Relaxed structures from a DFT study of As substituting for Si at the Σ13 (510)[001] symmetric tilt grain boundary in diamond-cubic Si

They can include metastable forms and reference structures, such as a clean host or a free molecule. Learned potentials proposed many of the starting structures, and made any amorphous part.

A periodic cell (AsSi231), relaxed in r2SCAN:
232
Lattice="10.8885 0 0 5.4442 13.8801 0 0 0 31.4618" pbc="T T T"
Si 5.045 6.415 0.218
Si 10.489 6.415 0.218
Si 5.801 10.136 0.284
Si 11.246 10.135 0.283
Si 4.027 8.526 0.518
Si 9.471 8.527 0.517
Si 3.291 4.954 0.939
Si 8.735 4.954 0.94
Si 5.905 2.287 1.011
Si 11.349 2.287 1.011
Si 6.969 6.294 1.738
Si 12.414 6.294 1.737
Si 8.001 12.908 1.991
Si 13.446 12.908 1.99
Si 6.306 11.187 2.309
Si 11.75 11.187 2.308
Si 4.543 3.686 2.413
Si 9.987 3.686 2.414
Si 8.402 8.015 2.611
Si 13.846 8.014 2.612
Si 1.578 1.034 2.748
Si 7.024 1.034 2.747
Si 9.874 12.274 3.318
Si 15.318 12.274 3.319
Si 5.809 5.297 3.489
Si 11.253 5.297 3.489
Si 3.051 2.565 3.849
Si 7.233 9.663 3.834
Si 12.677 9.664 3.834
Si 8.496 2.566 3.851
Si 4.372 6.976 4.3
Si 9.816 6.978 4.298
Si 5.699 0.05 4.411
Si 0.252 0.051 4.413
Si 1.764 4.215 4.984
Si 7.209 4.217 4.984
Si 8.605 11.176 4.979
Si 14.048 11.177 4.98
Si 5.79 8.569 5.368
Si 11.235 8.569 5.368
Si 4.38 1.595 5.533
Si 9.821 1.595 5.537
Si 7.149 12.808 5.941
Si 12.595 12.809 5.943
Si 3.078 5.892 5.965
Si 8.524 5.895 5.964
Si 5.79 3.185 6.563
Si 11.232 3.188 6.563
Si 4.5 10.128 6.569
Si 9.945 10.129 6.57
Si 7.137 7.49 7.007
Si 12.581 7.488 7.007
Si 3.044 0.49 7.095
Si 8.485 0.491 7.104
Si 4.436 4.837 7.568
Si 9.874 4.838 7.568
Si 5.824 11.768 7.604
Si 11.272 11.766 7.605
Si 13.99 9.049 8.118
Si 8.547 9.05 8.119
Si 1.709 2.096 8.152
Si 7.148 2.101 8.16
Si 5.769 6.445 8.627
Si 11.21 6.444 8.625
Si 9.861 13.327 8.709
Si 15.304 13.322 8.715
Si 8.512 3.747 9.159
Si 3.057 3.752 9.155
Si 7.22 10.689 9.155
Si 12.668 10.688 9.156
Si 11.236 1.05 9.749
Si 5.804 1.027 9.763
Si 4.43 8.009 9.781
Si 9.873 8.008 9.783
Si 7.105 5.338 10.188
Si 12.549 5.346 10.192
Si 8.531 12.241 10.35
Si 13.962 12.247 10.354
Si 9.922 2.716 10.745
Si 4.522 2.753 10.711
Si 5.887 9.639 10.748
Si 11.329 9.641 10.746
Si 2.98 6.89 11.314
Si 8.427 6.879 11.316
Si 7.051 13.793 11.397
Si 12.542 13.835 11.429
Si 5.783 4.381 11.893
Si 11.217 4.363 11.863
Si 9.957 11.149 11.896
Si 4.516 11.156 11.887
As 3.084 1.634 12.239
Si 8.526 1.636 12.242
Si 7.155 8.536 12.408
Si 12.598 8.545 12.408
Si 4.298 5.904 12.982
Si 9.75 5.894 12.985
Si 5.675 12.806 13.128
Si 11.131 12.803 13.105
Si 7.268 3.249 13.322
Si 1.782 3.268 13.36
Si 9.028 9.625 13.419
Si 14.475 9.634 13.416
Si 5.28 7.91 13.737
Si 10.726 7.905 13.734
Si 9.678 0.635 13.997
Si 4.266 0.614 14.051
Si 3.201 4.654 14.728
Si 8.63 4.655 14.725
Si 6.005 1.998 14.802
Si 11.427 1.97 14.808
Si 6.748 12.288 15.214
Si 12.182 12.296 15.21
Si 8.528 10.685 15.441
Si 13.967 10.691 15.437
Si 2.301 0.527 15.52
Si 7.752 0.527 15.512
Si 11.288 7.465 15.949
Si 5.083 3.761 16.03
Si 10.519 3.762 16.02
Si 5.842 7.467 15.951
Si 6.862 5.357 16.255
Si 12.305 5.352 16.25
Si 7.597 8.927 16.67
Si 13.041 8.929 16.667
Si 4.978 11.594 16.742
Si 10.423 11.594 16.742
Si 3.918 7.59 17.469
Si 9.364 7.586 17.469
Si 2.891 0.974 17.726
Si 8.329 0.972 17.722
Si 4.583 2.695 18.046
Si 10.025 2.691 18.038
Si 6.345 10.193 18.146
Si 11.789 10.194 18.146
Si 2.488 5.868 18.344
Si 7.931 5.869 18.347
Si 9.305 12.844 18.479
Si 14.748 12.846 18.479
Si 1.013 1.606 19.049
Si 6.458 1.605 19.052
Si 5.079 8.583 19.222
Si 10.524 8.584 19.22
Si 3.654 4.218 19.568
Si 9.1 4.216 19.564
Si 7.833 11.312 19.584
Si 13.278 11.312 19.584
Si 6.514 6.903 20.03
Si 11.958 6.902 20.027
Si 10.631 13.828 20.144
Si 16.075 13.829 20.143
Si 2.282 2.704 20.712
Si 7.728 2.704 20.712
Si 9.123 9.662 20.716
Si 14.566 9.662 20.716
Si 5.097 5.311 21.102
Si 10.541 5.31 21.099
Si 6.505 12.285 21.267
Si 11.949 12.284 21.268
Si 3.735 1.069 21.677
Si 9.18 1.069 21.677
Si 7.807 7.984 21.695
Si 13.252 7.983 21.694
Si 11.83 3.75 22.302
Si 6.387 3.75 22.302
Si 5.095 10.692 22.297
Si 10.54 10.691 22.297
Si 3.75 6.389 22.739
Si 9.195 6.388 22.738
Si 7.84 13.386 22.833
Si 13.285 13.386 22.833
Si 5.064 2.111 23.338
Si 10.508 2.111 23.339
Si 6.455 9.04 23.297
Si 11.899 9.039 23.297
Si 2.342 4.829 23.85
Si 7.786 4.829 23.85
Si 9.176 11.78 23.891
Si 14.621 11.78 23.892
Si 5.119 7.435 24.355
Si 10.564 7.434 24.355
Si 1.028 0.55 24.452
Si 6.472 0.55 24.452
Si 3.664 3.19 24.887
Si 9.108 3.19 24.887
Si 7.817 10.129 24.892
Si 13.261 10.129 24.891
Si 6.457 5.87 25.511
Si 11.901 5.87 25.511
Si 5.084 12.836 25.494
Si 10.528 12.836 25.494
Si 3.784 8.536 25.922
Si 9.228 8.536 25.921
Si 2.375 1.63 26.09
Si 7.819 1.63 26.09
Si 5.005 4.237 26.476
Si 10.449 4.237 26.476
Si 6.399 11.158 26.474
Si 11.843 11.158 26.473
Si 7.909 6.991 27.044
Si 13.353 6.991 27.044
Si 3.792 0.038 27.161
Si 9.236 0.038 27.161
Si 6.375 2.724 27.622
Si 11.82 2.724 27.622
Si 5.111 9.507 27.608
Si 10.555 9.507 27.608
Si 7.799 12.238 27.969
Si 13.243 12.238 27.969
Si 3.733 5.334 28.137
Si 9.178 5.334 28.137
Si 6.583 7.973 28.709
Si 12.027 7.973 28.709
Si 5.206 1.076 28.846
Si 10.651 1.076 28.846
Si 9.064 10.628 29.045
Si 14.508 10.628 29.045
Si 1.857 4.247 29.148
Si 7.301 4.247 29.148
Si 5.605 5.968 29.465
Si 11.05 5.968 29.466
Si 6.639 13.235 29.72
Si 12.083 13.235 29.72
Si 7.702 9.227 30.445
Si 13.146 9.226 30.445
Si 4.872 11.896 30.519
Si 10.316 11.896 30.519
Si 4.137 1.589 30.939
Si 9.581 1.589 30.939
Si 2.361 3.195 31.173
Si 7.805 3.195 31.173
Si 8.563 13.358 31.239
Si 14.007 13.358 31.239

A periodic cell (Si232), relaxed in r2SCAN:
232
Lattice="10.8885 0 0 5.4442 13.8801 0 0 0 31.4618" pbc="T T T"
Si 5.046 6.422 0.22
Si 10.49 6.422 0.22
Si 5.802 10.142 0.286
Si 11.246 10.142 0.286
Si 4.027 8.533 0.519
Si 9.471 8.533 0.519
Si 3.293 4.961 0.942
Si 8.738 4.961 0.942
Si 5.908 2.292 1.015
Si 11.352 2.292 1.015
Si 6.971 6.301 1.74
Si 12.415 6.301 1.74
Si 8.004 12.913 1.994
Si 13.449 12.913 1.994
Si 6.308 11.191 2.312
Si 11.752 11.191 2.312
Si 4.546 3.693 2.416
Si 9.99 3.693 2.416
Si 8.404 8.021 2.613
Si 13.848 8.021 2.613
Si 1.583 1.038 2.751
Si 7.027 1.038 2.751
Si 9.876 12.278 3.323
Si 15.32 12.278 3.323
Si 5.812 5.303 3.491
Si 11.256 5.303 3.491
Si 7.234 9.668 3.837
Si 12.678 9.668 3.837
Si 3.056 2.571 3.853
Si 8.5 2.571 3.853
Si 4.373 6.982 4.299
Si 9.817 6.982 4.299
Si 0.257 0.055 4.416
Si 5.701 0.055 4.416
Si 1.766 4.221 4.987
Si 7.21 4.221 4.987
Si 8.605 11.18 4.984
Si 14.049 11.18 4.984
Si 5.791 8.574 5.37
Si 11.235 8.574 5.37
Si 4.382 1.598 5.539
Si 9.826 1.598 5.539
Si 7.152 12.813 5.949
Si 12.596 12.813 5.949
Si 3.082 5.899 5.965
Si 8.526 5.899 5.965
Si 5.793 3.191 6.569
Si 11.237 3.191 6.569
Si 4.501 10.133 6.573
Si 9.945 10.133 6.573
Si 7.137 7.493 7.008
Si 12.581 7.493 7.008
Si 3.047 0.496 7.105
Si 8.491 0.496 7.105
Si 4.433 4.842 7.568
Si 9.877 4.842 7.568
Si 5.824 11.771 7.611
Si 11.268 11.771 7.611
Si 8.546 9.053 8.12
Si 13.99 9.053 8.12
Si 1.71 2.101 8.163
Si 7.155 2.101 8.163
Si 5.769 6.447 8.626
Si 11.213 6.447 8.626
Si 9.859 13.33 8.723
Si 15.303 13.33 8.723
Si 3.071 3.752 9.162
Si 8.515 3.752 9.162
Si 7.223 10.69 9.158
Si 12.667 10.69 9.158
Si 5.803 1.044 9.766
Si 11.247 1.044 9.766
Si 4.429 8.01 9.782
Si 9.874 8.01 9.781
Si 7.103 5.344 10.192
Si 12.548 5.345 10.192
Si 8.512 12.249 10.361
Si 13.957 12.249 10.361
Si 4.487 2.722 10.745
Si 9.932 2.722 10.745
Si 5.882 9.643 10.747
Si 11.326 9.643 10.747
Si 2.978 6.888 11.315
Si 8.422 6.888 11.314
Si 7.094 13.841 11.432
Si 12.538 13.841 11.432
Si 5.777 4.372 11.878
Si 11.221 4.372 11.878
Si 4.51 11.155 11.894
Si 9.955 11.154 11.894
Si 3.088 1.64 12.24
Si 8.533 1.64 12.24
Si 7.153 8.544 12.407
Si 12.597 8.544 12.407
Si 4.304 5.905 12.98
Si 9.748 5.905 12.98
Si 5.68 12.802 13.118
Si 11.124 12.802 13.118
Si 1.822 3.249 13.315
Si 7.266 3.25 13.315
Si 9.029 9.631 13.419
Si 14.473 9.631 13.419
Si 5.281 7.91 13.737
Si 10.725 7.91 13.737
Si 4.247 0.642 13.992
Si 9.691 0.642 13.992
Si 3.184 4.65 14.716
Si 8.628 4.65 14.716
Si 6.014 1.982 14.789
Si 11.458 1.982 14.789
Si 6.747 12.289 15.212
Si 12.191 12.289 15.212
Si 8.522 10.68 15.445
Si 13.967 10.68 15.445
Si 2.323 0.52 15.511
Si 7.767 0.52 15.511
Si 5.084 3.74 16.017
Si 10.528 3.74 16.017
Si 5.84 7.46 15.95
Si 11.284 7.46 15.95
Si 6.859 5.349 16.25
Si 12.303 5.349 16.25
Si 7.593 8.921 16.673
Si 13.037 8.921 16.673
Si 4.978 11.59 16.746
Si 10.422 11.59 16.746
Si 3.915 7.582 17.471
Si 9.36 7.582 17.47
Si 2.882 0.969 17.725
Si 8.326 0.969 17.725
Si 4.578 2.691 18.043
Si 10.022 2.69 18.043
Si 6.34 10.189 18.147
Si 11.784 10.189 18.147
Si 2.482 5.861 18.344
Si 7.927 5.861 18.344
Si 9.303 12.844 18.482
Si 14.747 12.844 18.482
Si 1.01 1.604 19.054
Si 6.454 1.604 19.054
Si 5.075 8.579 19.222
Si 10.519 8.579 19.222
Si 3.652 4.214 19.568
Si 9.097 4.213 19.568
Si 7.83 11.311 19.584
Si 13.274 11.311 19.584
Si 6.513 6.9 20.03
Si 11.957 6.9 20.03
Si 10.629 13.827 20.147
Si 16.073 13.828 20.147
Si 2.281 2.702 20.715
Si 7.725 2.702 20.715
Si 9.12 9.661 20.718
Si 14.564 9.661 20.718
Si 5.095 5.308 21.101
Si 10.539 5.308 21.101
Si 6.504 12.284 21.27
Si 11.948 12.284 21.27
Si 3.734 1.069 21.68
Si 9.178 1.069 21.68
Si 7.804 7.983 21.696
Si 13.249 7.983 21.696
Si 6.385 3.749 22.304
Si 11.829 3.749 22.304
Si 5.093 10.691 22.299
Si 10.537 10.691 22.299
Si 3.749 6.389 22.738
Si 9.193 6.389 22.738
Si 7.839 13.386 22.836
Si 13.284 13.386 22.836
Si 5.062 2.112 23.342
Si 10.507 2.112 23.342
Si 6.454 9.04 23.299
Si 11.898 9.04 23.299
Si 2.341 4.829 23.851
Si 7.785 4.829 23.851
Si 9.176 11.781 23.894
Si 14.62 11.781 23.894
Si 5.117 7.435 24.357
Si 10.562 7.435 24.357
Si 1.027 0.552 24.454
Si 6.472 0.552 24.454
Si 3.663 3.192 24.889
Si 9.108 3.192 24.889
Si 7.816 10.13 24.893
Si 13.26 10.13 24.893
Si 6.457 5.872 25.512
Si 11.901 5.872 25.512
Si 5.083 12.838 25.496
Si 10.527 12.838 25.496
Si 3.783 8.538 25.923
Si 9.227 8.538 25.923
Si 2.373 1.633 26.092
Si 7.818 1.633 26.092
Si 5.004 4.239 26.478
Si 10.448 4.239 26.478
Si 6.399 11.161 26.475
Si 11.843 11.161 26.475
Si 7.908 6.994 27.046
Si 13.352 6.994 27.045
Si 3.792 0.042 27.163
Si 9.236 0.042 27.163
Si 6.375 2.728 27.625
Si 11.819 2.728 27.625
Si 5.109 9.51 27.609
Si 10.553 9.51 27.609
Si 7.798 12.242 27.971
Si 13.242 12.242 27.97
Si 3.733 5.338 28.138
Si 9.177 5.338 28.138
Si 6.582 7.978 28.711
Si 12.027 7.978 28.711
Si 5.206 1.081 28.849
Si 10.65 1.081 28.849
Si 9.064 10.633 29.046
Si 14.508 10.633 29.046
Si 1.857 4.251 29.15
Si 7.301 4.251 29.15
Si 5.605 5.972 29.468
Si 11.049 5.972 29.468
Si 6.639 13.24 29.722
Si 12.083 13.24 29.722
Si 7.702 9.232 30.447
Si 13.146 9.232 30.447
Si 4.872 11.901 30.52
Si 10.316 11.901 30.52
Si 4.138 1.593 30.943
Si 9.583 1.593 30.943
Si 2.363 3.202 31.176
Si 7.808 3.202 31.176
Si 8.563 13.363 31.242
Si 14.008 13.363 31.242
